Relaxed point defects in ZnPSeS2 (C2/m)

Each is one defect in a periodic cell, named by the atoms that it adds and removes. Nearby atoms may have rearranged, and its site needn't be the most stable one. Unless it was free, the lattice is the bulk crystal's, which may come from another functional.

Se in place of one Zn atom (P10S20Se11Zn9, charge +1, atomic moments summing to 0.7 μB), relaxed in r2SCAN+rVV10:
50
Lattice="0 -10.396 0 8.1124 0 -6.6268 7.1598 -5.198 6.6109" pbc="T T T"
Zn 8.246 -1.914 -6.416
P 8.162 -5.284 -5.557
S 9.181 -6.975 -5.071
S 9.187 -3.634 -4.969
Se 6.079 -5.252 -4.909
Se 9.237 -10.627 -4.699
Se 11.17 -10.333 -1.751
Se 5.05 -10.374 -1.73
S 11.188 -6.869 -1.655
Se 8.14 -5.195 -1.728
S 8.101 -12.063 -1.603
S 2.011 -8.723 -1.584
S 8.088 -8.645 -1.588
S 5.082 -3.483 -1.576
S 11.168 -3.433 -1.611
S 5.062 -6.913 -1.535
S 1.988 -1.746 -1.522
P 2.984 -10.456 -1.055
P 9.072 -10.347 -1.12
P 6.047 -5.191 -1.092
P 12.101 -5.157 -1.147
Zn 12.193 -12.052 -0.079
Zn 6.135 -12.115 0.006
Zn 12.215 -8.658 -0.017
Zn 6.109 -8.641 0.032
Zn 3.083 -6.882 0.044
Zn 9.137 -6.946 -0.022
Zn 3.094 -3.51 -0.009
Zn 9.133 -3.418 -0.042
P 12.279 -5.22 1.044
P 3.159 -10.443 1.147
P 9.23 -10.366 1.071
P 6.2 -5.185 1.102
S 13.266 -13.886 1.49
S 4.157 -12.157 1.545
S 10.197 -12.092 1.518
S 10.217 -8.659 1.542
S 13.25 -6.916 1.544
S 4.085 -8.705 1.6
S 7.167 -6.891 1.594
S 7.169 -3.468 1.565
Se 7.145 -10.36 1.718
Se 10.202 -5.171 1.687
Se 4.111 -5.191 1.758
S 5.932 -11.837 4.766
Se 6.119 -5.224 4.821
Se 9.184 -10.418 4.884
S 6.189 -8.544 5.151
P 7.069 -10.352 5.468
Se 7.115 -14.005 6.463

Se in place of one Zn atom (P10S20Se11Zn9, charge -1, atomic moments summing to 0.7 μB), loosely relaxed in r2SCAN+rVV10:
50
Lattice="0 -10.396 0 8.1124 0 -6.6268 7.1598 -5.198 6.6109" pbc="T T T"
Zn 8.17 -1.538 -6.541
P 8.3 -5.124 -5.538
S 9.139 -3.331 -5.076
Se 9.155 -10.275 -4.878
S 9.392 -6.665 -4.908
Se 6.204 -5.181 -4.904
S 6.036 -8.97 -4.518
Se 11.256 -10.43 -1.797
Se 8.146 -5.266 -1.712
Se 2.199 -5.054 -1.688
S 10.975 -3.723 -1.672
S 8.17 -12.133 -1.628
Se 5.135 -10.452 -1.65
S 2.089 -8.656 -1.634
S 8.195 -8.696 -1.598
S 5.066 -6.917 -1.587
S 5.154 -3.489 -1.585
S 2.042 -1.642 -1.562
S 11.25 -7.01 -1.492
P 9.134 -10.428 -1.163
P 3.007 -10.336 -1.086
P 6.055 -5.224 -1.098
P 12.148 -5.261 -1.027
Zn 11.733 -12.294 -0.326
Zn 2.941 -7.015 -0.06
Zn 6.109 -12.171 0.013
Zn 12.393 -8.739 -0.026
Zn 6.059 -8.636 -0.038
Zn 9.193 -7.041 0.017
Zn 9.079 -3.616 0.031
Se 13.941 -13.056 0.054
Zn 3.046 -3.387 0.087
P 9.262 -10.44 1.036
P 3.095 -10.37 1.113
P 6.165 -5.224 1.098
P 12.233 -5.307 1.225
S 10.22 -12.182 1.511
S 10.263 -8.779 1.547
S 4.111 -12.095 1.562
S 4.113 -8.677 1.579
S 7.128 -6.951 1.556
S 13.207 -7.035 1.589
S 7.166 -3.511 1.566
Se 7.181 -10.399 1.654
Se 10.11 -5.325 1.747
Se 4.097 -5.232 1.729
S 6.341 -11.826 4.592
Se 6.101 -5.138 4.942
S 6.261 -8.525 5.057
P 7.243 -10.254 5.451

Se in place of one Zn atom (P10S20Se11Zn9, charge -3, atomic moments summing to 0.6 μB), loosely relaxed in r2SCAN+rVV10:
50
Lattice="0 -10.396 0 8.1124 0 -6.6268 7.1598 -5.198 6.6109" pbc="T T T"
P 8.145 -5.008 -5.256
Se 9.137 -10.435 -5.017
S 8.951 -3.168 -4.974
S 9.208 -6.355 -4.255
Se 5.256 -10.56 -1.684
Se 11.19 -10.469 -1.743
S 2.127 -1.791 -1.698
S 8.166 -12.16 -1.556
S 8.101 -8.712 -1.578
S 5.141 -6.985 -1.597
S 11.25 -6.996 -1.586
Se 8.1 -5.156 -1.611
Se 2.051 -5.081 -1.643
S 5.024 -3.583 -1.578
S 11.156 -3.561 -1.593
P 3.09 -10.459 -1.314
P 9.107 -10.422 -1.106
P 12.198 -5.241 -1.123
P 6.008 -5.236 -1.044
Zn 3.022 -7.072 -0.273
Zn 12.432 -8.703 -0.147
Zn 9.238 -7.044 -0.125
Zn 12.43 -12.329 -0.049
Zn 6.056 -12.249 0.034
Zn 6.111 -8.719 0.01
Se 0.665 -7.697 0.08
Zn 9.179 -3.441 0.056
Zn 2.855 -3.466 0.194
P 3.053 -10.423 0.928
P 9.191 -10.416 1.09
P 6.055 -5.253 1.143
P 12.204 -5.227 1.087
S 4.069 -8.744 1.44
S 4.042 -12.133 1.485
S 10.181 -12.11 1.574
S 10.131 -8.712 1.556
S 7.054 -6.942 1.61
S 13.165 -6.893 1.605
Se 10.054 -5.325 1.563
S 7.012 -3.52 1.616
S 13.053 -13.911 1.662
Se 7.107 -10.444 1.735
Se 13.134 -10.371 1.722
Se 3.922 -5.329 1.703
S 9.549 -14.05 4.424
S 5.763 -11.776 4.732
Se 6.125 -5.129 4.861
S 6.298 -8.719 5.195
P 7.185 -10.728 5.791
Zn 7.191 -6.871 6.366

Se in place of one P atom (P9S20Se11Zn10, charge +1), loosely relaxed in r2SCAN+rVV10:
50
Lattice="0 -10.396 0 8.1124 0 -6.6268 7.1598 -5.198 6.6109" pbc="T T T"
P 8.149 -5.19 -5.589
S 9.105 -6.905 -5.065
S 9.093 -3.468 -5.092
Se 9.139 -10.392 -4.944
Se 7.962 -5.538 -1.929
Se 11.381 -10.496 -1.804
Se 5.172 -10.388 -1.734
S 5.137 -3.487 -1.694
S 2.067 -8.69 -1.61
S 8.048 -7.748 -1.6
S 4.805 -6.883 -1.581
S 11.238 -6.946 -1.577
S 11.199 -3.558 -1.612
S 2.101 -1.713 -1.619
S 8.135 -12.498 -1.52
Se 9.108 -10.516 -1.404
P 3.048 -10.381 -1.126
P 5.874 -5.246 -1.128
P 12.197 -5.246 -1.125
Zn 12.315 -12.214 -0.114
Zn 12.307 -8.632 -0.051
Zn 6.064 -8.477 -0.145
Zn 6.099 -12.142 -0.008
Zn 3.018 -3.413 -0.023
Zn 2.977 -6.913 0.12
Zn 9.314 -3.406 0.126
Zn 9.219 -7.057 0.328
P 9.229 -10.427 0.994
P 3.135 -10.382 1.074
P 6.106 -5.175 1.074
P 12.3 -5.214 1.072
S 4.085 -12.107 1.541
Se 7.137 -10.312 1.541
S 10.262 -8.779 1.535
S 7.117 -3.489 1.514
S 13.229 -13.882 1.556
S 10.213 -12.084 1.554
Se 13.216 -10.417 1.619
S 4.106 -8.68 1.568
S 7.009 -6.884 1.634
S 13.252 -6.916 1.584
Se 10.168 -5.202 1.699
Se 4.017 -5.11 1.718
Se 9.204 -10.381 4.873
Se 6.195 -5.209 4.91
S 6.217 -12.154 4.966
S 6.112 -8.715 4.955
P 7.116 -10.404 5.451
Zn 7.2 -13.858 6.573
Zn 7.18 -6.951 6.553

Se in place of one P atom (P9S20Se11Zn10, charge -1), relaxed in r2SCAN+rVV10:
50
Lattice="0 -10.396 0 8.1124 0 -6.6268 7.1598 -5.198 6.6109" pbc="T T T"
P 8.17 -5.201 -5.527
Se 9.152 -10.4 -4.955
S 9.138 -6.918 -5.044
S 9.137 -3.484 -5.047
Se 6.094 -5.199 -4.905
Se 5.119 -10.406 -1.773
Se 11.534 -10.402 -1.76
Se 8.043 -5.193 -1.72
Se 9.059 -10.387 -1.606
S 2.06 -8.687 -1.586
S 11.195 -6.894 -1.64
S 11.197 -3.506 -1.639
S 2.055 -1.711 -1.59
S 8.024 -8.246 -1.538
S 4.96 -6.878 -1.528
S 4.961 -3.525 -1.531
S 8.029 -2.141 -1.53
P 12.166 -5.2 -1.168
P 3.036 -10.399 -1.128
P 5.985 -5.201 -1.042
Zn 6.162 -12.209 -0.091
Zn 12.216 -12.134 -0.089
Zn 12.217 -8.656 -0.105
Zn 6.159 -8.606 -0.106
Zn 9.12 -6.935 0.043
Zn 9.135 -3.445 0.047
Zn 3.045 -6.92 0.062
Zn 3.048 -3.47 0.056
P 9.213 -10.397 0.816
P 12.274 -5.199 1.028
P 3.153 -10.398 1.071
P 6.13 -5.199 1.165
S 10.196 -12.058 1.427
S 10.19 -8.727 1.408
S 13.229 -13.878 1.518
Se 7.156 -10.398 1.535
S 13.222 -6.919 1.52
S 4.112 -12.102 1.557
S 4.11 -8.69 1.553
S 7.069 -6.901 1.663
Se 10.165 -5.191 1.66
S 7.079 -3.503 1.671
Se 4.028 -5.193 1.779
Se 9.229 -10.397 4.904
Se 6.178 -5.198 4.907
S 6.224 -12.128 5.007
S 6.232 -8.666 5.007
P 7.147 -10.399 5.508
Zn 7.187 -13.83 6.582
Zn 7.178 -6.959 6.583

Se in place of one P atom (P9S20Se11Zn10, charge -3), loosely relaxed in r2SCAN+rVV10:
50
Lattice="0 -10.396 0 8.1124 0 -6.6268 7.1598 -5.198 6.6109" pbc="T T T"
P 8.198 -5.2 -5.488
Se 9.055 -10.403 -5.062
S 9.184 -6.907 -5.025
S 9.177 -3.489 -5.031
Se 6.125 -5.21 -4.858
Se 11.796 -10.408 -1.903
Se 9.345 -10.396 -1.775
Se 5.121 -10.394 -1.685
S 11.201 -6.915 -1.67
Se 2.127 -5.194 -1.692
S 11.193 -3.493 -1.669
S 2.034 -8.695 -1.636
Se 8.14 -5.202 -1.574
S 2.04 -1.706 -1.643
S 5.064 -6.897 -1.484
S 5.069 -3.505 -1.498
S 7.869 -12.307 -1.443
S 7.86 -8.498 -1.448
P 3.027 -10.397 -1.18
P 12.132 -5.202 -1.176
P 6.027 -5.2 -1.001
Zn 12.102 -12.077 -0.066
Zn 12.12 -8.725 -0.072
Zn 9.084 -7.092 0.015
Zn 3.083 -6.935 -0.006
Zn 3.097 -3.453 -0.011
Zn 9.099 -3.313 0.023
Zn 6.281 -11.932 0.31
Zn 6.273 -8.86 0.309
P 9.012 -10.388 0.751
P 3.065 -10.398 1.02
P 12.243 -5.2 1.022
P 6.147 -5.197 1.202
S 10.192 -12.035 1.407
S 10.2 -8.747 1.398
S 13.204 -13.879 1.495
S 3.985 -12.117 1.543
S 3.975 -8.674 1.544
S 13.214 -6.916 1.489
S 7.088 -6.89 1.742
Se 10.161 -5.201 1.651
S 7.095 -3.507 1.742
Se 4.033 -5.191 1.765
Se 6.909 -10.395 2.146
Se 6.133 -5.191 4.879
S 6.29 -12.143 5.071
S 6.281 -8.65 5.083
P 7.194 -10.398 5.543
Zn 7.177 -13.817 6.581
Zn 7.177 -6.962 6.558

Se in place of one P atom (P9S20Se11Zn10, charge -5), loosely relaxed in r2SCAN+rVV10:
50
Lattice="0 -10.396 0 8.1124 0 -6.6268 7.1598 -5.198 6.6109" pbc="T T T"
P 8.194 -5.136 -5.59
S 9.178 -6.841 -5.112
S 9.258 -3.468 -5.149
Se 9.042 -10.371 -5.003
Se 6.152 -5.092 -4.941
Se 7.787 -11.984 -2.348
Se 8.091 -5.412 -1.981
Se 5.476 -10.808 -1.854
S 4.905 -3.854 -1.856
S 11.268 -6.801 -1.799
S 11.355 -3.404 -1.733
Se 11.218 -10.488 -1.614
S 8.474 -8.688 -1.616
S 2.053 -8.642 -1.566
S 2.101 -1.655 -1.558
S 5.164 -7.072 -1.304
P 12.203 -5.127 -1.236
P 3.142 -10.331 -1.126
P 6.136 -5.235 -1.097
Zn 6.462 -8.874 -0.519
S 7.582 -2.643 -0.433
P 9.287 -10.106 -0.155
Zn 12.193 -8.706 -0.219
Zn 9.145 -6.891 -0.206
Zn 3.187 -3.426 -0.125
Zn 3.11 -6.937 -0.003
Zn 0.036 -1.769 0.001
Zn 11.802 -12.159 0.088
Zn 6.087 -11.659 0.635
P 12.305 -5.124 0.965
P 3.042 -10.296 1.078
S 10.209 -8.611 1.105
P 6.289 -5.017 1.188
Zn 9.095 -13.373 1.311
S 13.329 -13.848 1.445
S 13.171 -6.883 1.43
S 3.968 -12.054 1.6
Se 7.107 -9.82 1.615
Se 10.207 -5.212 1.632
Se 4.122 -5.122 1.646
S 3.867 -8.612 1.711
S 7.356 -6.616 1.65
S 10.515 -11.864 1.95
S 6.9 -3.399 2.274
Se 9.244 -10.355 4.826
Se 6.231 -5.261 4.92
S 6.16 -12.046 4.982
S 6.233 -8.633 4.989
P 7.155 -10.377 5.452
Zn 7.16 -13.782 6.468

Se in place of one P atom (P9S20Se11Zn10, charge -2, atomic moments summing to 0.7 μB), relaxed in r2SCAN+rVV10:
50
Lattice="0 -10.396 0 8.1124 0 -6.6268 7.1598 -5.198 6.6109" pbc="T T T"
P 8.173 -5.203 -5.53
Se 9.136 -10.407 -5.106
S 9.15 -6.922 -5.071
S 9.148 -3.483 -5.073
Se 6.107 -5.206 -4.879
Se 5.158 -10.396 -1.803
Se 8.969 -10.395 -1.842
Se 11.476 -10.399 -1.76
S 2.079 -8.69 -1.661
S 11.194 -3.506 -1.65
S 2.082 -1.717 -1.665
S 8.025 -8.227 -1.555
S 11.189 -6.898 -1.645
Se 8.086 -5.198 -1.613
S 8.034 -2.172 -1.572
S 4.986 -6.872 -1.496
S 4.995 -3.52 -1.502
P 3.059 -10.401 -1.211
P 12.156 -5.202 -1.176
P 6.012 -5.197 -1.006
Zn 6.254 -12.133 -0.064
Zn 6.241 -8.655 -0.054
Zn 12.085 -12.121 -0.037
Zn 12.076 -8.674 -0.036
Zn 3.06 -6.915 0.038
Zn 3.071 -3.472 0.034
Zn 9.137 -7.039 0.128
Zn 9.157 -3.342 0.115
P 9.264 -10.385 0.873
P 3.147 -10.4 0.985
P 12.286 -5.2 1.018
P 6.133 -5.194 1.196
S 13.245 -13.884 1.502
S 4.096 -12.095 1.511
S 4.087 -8.696 1.507
S 13.241 -6.916 1.501
S 10.218 -12.09 1.594
Se 7.16 -10.394 1.631
S 10.217 -8.684 1.604
S 7.062 -6.899 1.717
Se 10.184 -5.189 1.654
S 7.07 -3.491 1.707
Se 4.021 -5.192 1.787
Se 9.214 -10.398 4.896
Se 6.161 -5.203 4.867
S 6.178 -12.117 5.022
S 6.177 -8.686 5.021
P 7.126 -10.401 5.506
Zn 7.17 -13.824 6.517
Zn 7.163 -6.983 6.509

Se in place of one P atom (P9S20Se11Zn10, charge -4, atomic moments summing to 0.7 μB), loosely relaxed in r2SCAN+rVV10:
50
Lattice="0 -10.396 0 8.1124 0 -6.6268 7.1598 -5.198 6.6109" pbc="T T T"
P 8.192 -5.148 -5.614
S 9.222 -3.461 -5.169
S 9.172 -6.864 -5.141
Se 9.074 -10.356 -4.994
Se 6.154 -5.115 -4.944
Se 7.964 -11.836 -2.24
Se 8.082 -5.438 -1.965
S 4.891 -3.831 -1.862
Se 5.325 -10.707 -1.785
S 11.271 -6.796 -1.754
S 11.266 -3.426 -1.698
Se 11.202 -10.418 -1.556
S 2.117 -8.666 -1.585
S 2.105 -1.681 -1.575
S 8.472 -8.633 -1.531
S 5.126 -7.045 -1.359
P 12.181 -5.111 -1.203
P 3.137 -10.37 -1.112
P 6.119 -5.218 -1.105
Zn 6.44 -8.796 -0.503
S 7.54 -2.664 -0.499
Zn 12.225 -8.649 -0.173
P 9.338 -10.055 -0.084
Zn 9.134 -6.861 -0.117
Zn 3.173 -3.454 -0.135
Zn 11.925 -12.163 0.047
Zn 3.14 -6.948 0.022
Zn 6.053 -11.738 0.591
P 12.304 -5.126 0.996
P 3.078 -10.316 1.095
Zn 9.082 -13.464 1.162
S 10.243 -8.577 1.173
P 6.244 -5.084 1.196
S 13.29 -13.818 1.474
Se 7.25 -9.95 1.524
S 13.221 -6.853 1.472
S 3.979 -12.078 1.623
S 7.236 -6.736 1.647
S 10.365 -11.77 1.685
S 3.982 -8.658 1.689
Se 10.226 -5.204 1.718
Se 4.081 -5.136 1.657
S 6.93 -3.485 2.228
Se 9.232 -10.374 4.798
Se 6.215 -5.204 4.928
S 6.169 -12.063 4.963
S 6.222 -8.639 4.965
P 7.153 -10.38 5.429
Zn 7.169 -13.771 6.489
Zn 7.204 -6.946 6.565

Se in place of one S atom (P10S19Se11Zn10, charge -2), loosely relaxed in r2SCAN+rVV10:
50
Lattice="0 -10.396 0 8.1124 0 -6.6268 7.1598 -5.198 6.6109" pbc="T T T"
Zn 8.171 -8.596 -6.531
Se 9.598 -7.179 -5.096
Se 9.184 -10.502 -5
P 8.1 -5.248 -5.019
S 9.13 -3.389 -4.994
S 6.118 -1.603 -4.967
Se 5.118 -10.457 -1.809
Se 11.157 -10.429 -1.822
S 8.132 -8.706 -1.66
Se 8.167 -5.229 -1.727
S 2.069 -1.747 -1.679
S 8.127 -12.135 -1.627
S 5.122 -6.945 -1.605
Se 1.958 -5.13 -1.588
S 5.083 -3.535 -1.614
S 11.223 -3.487 -1.58
S 11.221 -6.904 -1.523
P 3.014 -10.44 -1.204
P 9.1 -10.416 -1.163
P 6.065 -5.203 -1.112
P 12.202 -5.17 -1.056
Zn 3.087 -6.959 -0.244
Zn 6.089 -12.203 -0.064
Zn 6.133 -8.736 -0.122
Zn 12.285 -8.545 -0.097
Zn 9.116 -6.956 -0.005
Zn 9.199 -3.432 -0.039
Zn 0.08 -1.838 -0.015
Zn 12.236 -11.998 0.1
Zn 2.914 -3.537 0.165
P 3.172 -10.464 1.002
P 9.136 -10.389 1.044
P 6.175 -5.198 1.091
P 12.304 -5.132 1.141
S 4.095 -12.215 1.467
S 10.085 -12.105 1.549
S 4.256 -8.874 1.543
S 7.166 -3.484 1.523
S 13.231 -13.792 1.611
Se 7.032 -10.425 1.626
Se 12.804 -10.136 1.595
S 9.946 -8.639 1.586
S 7.153 -6.899 1.558
Se 4.113 -5.289 1.725
Se 10.182 -5.167 1.685
S 9.224 -13.953 4.88
Se 6.175 -5.188 4.945
S 6.141 -12.091 5.222
S 6.198 -8.726 5.164
P 7.087 -10.425 5.93

Se in place of one S atom (P10S19Se11Zn10, charge -4), loosely relaxed in r2SCAN+rVV10:
50
Lattice="0 -10.396 0 8.1124 0 -6.6268 7.1598 -5.198 6.6109" pbc="T T T"
Zn 8.137 -8.514 -6.398
Zn 8.084 -1.901 -6.381
P 7.921 -5.144 -5.188
Se 9.193 -10.395 -4.913
S 8.736 -3.41 -4.576
Se 8.831 -6.988 -4.477
Se 5.111 -10.412 -1.738
Se 11.202 -10.408 -1.68
S 5.454 -6.974 -1.701
S 11.283 -3.53 -1.651
S 5.468 -3.432 -1.713
S 2.004 -8.72 -1.622
S 11.295 -6.924 -1.603
Se 8.24 -5.171 -1.556
S 8.159 -12.041 -1.525
S 8.155 -8.763 -1.517
Zn 3.193 -3.595 -1.262
P 3.056 -10.394 -1.093
P 12.216 -5.205 -1.082
Zn 3.227 -6.804 -1.039
P 9.159 -10.403 -0.857
P 6.139 -5.211 -0.889
Zn 9.159 -6.995 -0.088
Zn 12.219 -12.108 0.043
Zn 12.26 -8.699 0.007
Zn 9.042 -3.389 -0.004
Zn 6.117 -12.209 0.104
Zn 6.201 -8.605 0.167
Se 3.146 -5.077 0.571
P 3.195 -10.359 1.11
P 12.227 -5.191 1.125
S 10.201 -12.298 1.429
S 10.208 -8.536 1.443
P 6.018 -5.262 1.381
P 9.276 -10.404 1.472
S 4.051 -8.584 1.493
S 7.304 -6.928 1.547
S 4.097 -12.068 1.604
S 7.146 -3.498 1.599
S 13.221 -13.923 1.656
Se 7.016 -10.438 1.675
S 13.198 -6.862 1.676
Se 10.145 -5.207 1.7
Se 12.925 -10.373 1.817
Se 9.395 -10.438 3.821
S 9.134 -6.841 4.992
Se 6.221 -5.233 5.052
S 6.144 -12.101 5.35
S 6.194 -8.724 5.301
P 7.283 -10.42 5.877

Se in place of one S atom (P10S19Se11Zn10, charge -1, atomic moments summing to 0.6 μB), relaxed in r2SCAN+rVV10:
50
Lattice="0 -10.396 0 8.1124 0 -6.6268 7.1598 -5.198 6.6109" pbc="T T T"
Zn 8.131 -8.64 -6.601
P 8.152 -5.14 -5.192
S 9.189 -3.326 -5.071
Se 9.183 -10.452 -4.953
Se 9.317 -7.114 -4.974
Se 5.119 -10.419 -1.777
Se 11.186 -10.415 -1.762
Se 8.136 -5.222 -1.759
S 2.058 -8.721 -1.656
S 2.063 -1.73 -1.66
S 8.137 -12.132 -1.611
S 8.133 -8.703 -1.627
S 5.081 -6.931 -1.595
S 11.216 -6.926 -1.555
Se 1.988 -5.191 -1.624
S 5.064 -3.509 -1.586
S 11.215 -3.497 -1.586
P 3.017 -10.423 -1.171
P 9.104 -10.412 -1.141
P 6.041 -5.211 -1.121
P 12.178 -5.202 -1.082
Zn 6.13 -8.68 -0.06
Zn 3.05 -6.97 -0.066
Zn 9.182 -3.471 -0.058
Zn 6.114 -12.152 -0.048
Zn 12.243 -8.647 0.011
Zn 9.145 -6.953 -0.03
Zn 3.01 -3.477 0.044
Zn 12.217 -12.101 0.06
P 3.155 -10.432 1.03
P 9.188 -10.402 1.061
P 6.172 -5.208 1.077
P 12.281 -5.187 1.116
S 4.13 -12.144 1.509
S 4.167 -8.757 1.523
S 10.107 -8.668 1.544
S 7.146 -6.92 1.543
S 7.158 -3.497 1.527
S 13.237 -13.874 1.599
S 10.129 -12.123 1.554
S 13.25 -6.881 1.6
Se 7.098 -10.406 1.68
Se 13.003 -10.339 1.697
Se 4.097 -5.24 1.718
Se 10.165 -5.194 1.68
Se 6.164 -5.199 4.923
S 6.146 -8.721 5.133
S 6.135 -12.092 5.178
P 7.097 -10.404 5.789
Zn 7.205 -6.986 6.569

Se in place of one S atom (P10S19Se11Zn10, charge -3, atomic moments summing to 0.7 μB), loosely relaxed in r2SCAN+rVV10:
50
Lattice="0 -10.396 0 8.1124 0 -6.6268 7.1598 -5.198 6.6109" pbc="T T T"
Zn 8.163 -8.529 -6.385
Zn 8.11 -1.875 -6.374
P 7.935 -5.138 -5.142
Se 9.194 -10.41 -4.902
S 6.047 -1.661 -4.927
S 8.751 -3.406 -4.543
Se 8.813 -6.997 -4.438
S 5.434 -6.954 -1.777
S 5.429 -3.441 -1.776
Se 5.122 -10.403 -1.747
Se 11.22 -10.402 -1.654
S 1.999 -8.748 -1.633
S 11.304 -6.921 -1.583
Se 8.285 -5.173 -1.569
S 11.304 -3.503 -1.617
S 1.99 -1.661 -1.619
S 8.186 -12.063 -1.486
S 8.167 -8.76 -1.497
Zn 3.195 -3.619 -1.201
P 3.064 -10.407 -1.093
Zn 3.211 -6.81 -1.135
P 12.234 -5.2 -1.072
P 6.175 -5.2 -1.012
P 9.167 -10.405 -0.838
Zn 12.264 -12.137 0.014
Zn 12.269 -8.667 0.005
Zn 9.141 -7.008 -0.034
Zn 9.101 -3.395 0.041
Zn 6.108 -12.177 0.07
Zn 6.145 -8.623 0.117
Se 3.043 -5.177 0.606
P 3.196 -10.385 1.109
P 12.23 -5.191 1.131
P 5.987 -5.213 1.227
S 10.222 -12.245 1.501
P 9.241 -10.399 1.474
S 4.061 -8.625 1.519
S 10.193 -8.55 1.503
S 7.168 -6.9 1.542
S 4.091 -12.109 1.576
S 7.116 -3.496 1.56
S 13.209 -13.909 1.65
Se 6.993 -10.417 1.666
Se 10.134 -5.211 1.7
Se 12.932 -10.371 1.78
Se 9.209 -10.418 3.904
Se 6.228 -5.212 5.04
S 6.276 -12.077 5.331
S 6.277 -8.719 5.306
P 7.356 -10.393 5.918

S in place of one Zn atom (P10S21Se10Zn9, charge +2), relaxed in r2SCAN+rVV10:
50
Lattice="0 -10.396 0 8.1124 0 -6.6268 7.1598 -5.198 6.6109" pbc="T T T"
P 8.154 -5.238 -5.52
Se 9.069 -10.404 -4.982
S 9.175 -6.915 -4.997
S 9.146 -3.534 -5.027
Se 6.056 -5.246 -4.915
Se 5.06 -10.375 -1.751
Se 11.171 -10.332 -1.798
S 8.113 -12.062 -1.652
S 11.267 -6.875 -1.669
Se 8.165 -5.185 -1.694
S 8.119 -8.633 -1.604
S 5.1 -3.468 -1.558
S 11.21 -3.444 -1.599
S 2.021 -1.773 -1.566
S 1.95 -8.731 -1.55
S 5.081 -6.906 -1.51
P 2.985 -10.453 -1.118
P 9.08 -10.356 -1.149
P 6.064 -5.183 -1.064
P 12.123 -5.161 -1.103
Zn 12.185 -12.048 -0.092
Zn 6.163 -12.155 -0.009
Zn 12.172 -8.678 -0.018
Zn 6.15 -8.618 0.007
Zn 9.104 -6.949 0.007
Zn 3.109 -3.461 -0.001
Zn 9.125 -3.41 -0.035
Zn 0.002 -1.976 -0.002
Zn 3.089 -6.856 0.083
P 9.21 -10.378 1.047
P 3.15 -10.365 1.064
P 12.29 -5.255 1.079
P 6.195 -5.163 1.132
S 13.326 -13.931 1.522
S 10.186 -12.101 1.499
S 10.178 -8.663 1.535
S 13.248 -6.976 1.525
S 4.009 -12.082 1.627
S 4.065 -8.654 1.577
S 7.154 -6.869 1.641
S 7.163 -3.442 1.586
Se 7.107 -10.377 1.678
Se 10.22 -5.167 1.724
Se 4.105 -5.135 1.78
Se 9.227 -10.434 4.907
S 6.111 -12.111 4.983
S 6.128 -8.734 5.015
Se 6.204 -5.197 4.952
P 7.129 -10.435 5.512
S 7.161 -14.035 6.602

S in place of one Zn atom (P10S21Se10Zn9, charge -2), relaxed in r2SCAN+rVV10:
50
Lattice="0 -10.396 0 8.1124 0 -6.6268 7.1598 -5.198 6.6109" pbc="T T T"
Zn 7.876 -1.991 -6.357
P 8.207 -5.177 -5.487
S 9.141 -6.851 -4.972
S 9.157 -3.406 -5.034
Se 6.11 -5.151 -4.846
Se 9.361 -10.252 -4.517
S 2.302 -8.65 -1.81
Se 8.175 -5.165 -1.757
S 5.092 -6.863 -1.669
S 5.12 -3.469 -1.652
S 2.268 -1.721 -1.743
Se 5.223 -10.403 -1.634
Se 11.267 -10.401 -1.578
S 8.189 -8.668 -1.558
S 11.125 -6.902 -1.577
S 11.105 -3.438 -1.556
S 8.184 -12.083 -1.544
P 6.073 -5.181 -1.195
P 12.088 -5.163 -1.183
P 3.063 -10.374 -1.145
P 9.139 -10.378 -1.033
Zn 6.053 -8.58 -0.082
Zn 3.066 -3.34 -0.087
Zn 6.101 -12.103 0.015
Zn 2.793 -7.088 -0.03
Zn 9.145 -6.916 -0.029
Zn 9.196 -3.417 0.027
Zn 12.4 -12.186 0.074
Zn 12.139 -8.637 0.069
P 6.142 -5.167 0.995
P 3.123 -10.351 1.112
P 12.261 -5.142 1.071
P 9.198 -10.389 1.162
S 4.138 -12.073 1.54
S 4.147 -8.618 1.479
S 7.1 -6.88 1.504
S 7.123 -3.466 1.511
S 10.193 -12.075 1.628
S 10.154 -8.676 1.632
Se 4.034 -5.168 1.571
Se 10.117 -5.22 1.6
S 13.022 -6.933 1.692
S 13.028 -13.837 1.754
Se 7.113 -10.36 1.754
Se 5.9 -5.122 4.411
Se 9.169 -10.384 4.926
S 6.122 -12.047 5.042
S 6.137 -8.602 5.111
P 7.066 -10.375 5.553
S 7.062 -15.428 6.376

S in place of one Zn atom (P10S21Se10Zn9, charge -4), loosely relaxed in r2SCAN+rVV10:
50
Lattice="0 -10.396 0 8.1124 0 -6.6268 7.1598 -5.198 6.6109" pbc="T T T"
Zn 8.125 -1.309 -6.46
P 8.153 -5.141 -5.5
S 9.108 -6.83 -5.02
S 9.06 -3.392 -5.005
Se 6.054 -5.189 -4.899
Se 9.261 -10.297 -4.682
S 8.068 -8.812 -1.683
Se 8.021 -5.159 -1.664
Se 5.179 -10.46 -1.64
Se 11.223 -10.476 -1.643
S 2.324 -8.645 -1.648
S 11.107 -3.539 -1.552
S 8.191 -12.162 -1.541
S 4.955 -6.785 -1.468
S 10.806 -7.047 -1.374
S 5.019 -3.463 -1.422
P 12.144 -5.357 -1.346
S 2.118 -1.703 -1.345
P 9.098 -10.412 -1.087
P 3.081 -10.347 -0.984
P 6.003 -5.143 -0.836
Zn 12.351 -12.294 -0.051
Zn 6.002 -8.614 -0.144
Zn 12.172 -8.61 -0.058
Zn 6.15 -12.161 0.029
Zn 9.243 -3.478 0.001
Zn 2.88 -6.936 0.058
Zn 9.144 -6.767 0.163
Zn 3.058 -3.43 0.175
P 12.246 -5.185 0.893
P 9.232 -10.402 1.123
P 3.162 -10.337 1.228
S 7.15 -7.116 1.301
S 13.192 -13.918 1.513
S 13.222 -6.867 1.517
P 6.2 -5.167 1.475
S 7.177 -3.338 1.535
S 10.201 -12.102 1.599
S 4.143 -8.617 1.635
S 4.166 -12.028 1.696
Se 7.144 -10.382 1.727
S 10.222 -8.746 1.661
Se 3.979 -5.16 1.792
Se 10.198 -5.163 1.766
Se 6.867 -5.777 3.66
S 6.068 -11.916 4.948
Se 9.125 -10.322 4.941
S 6.127 -8.506 5.114
P 7.016 -10.278 5.541
S 6.576 -4.589 5.5
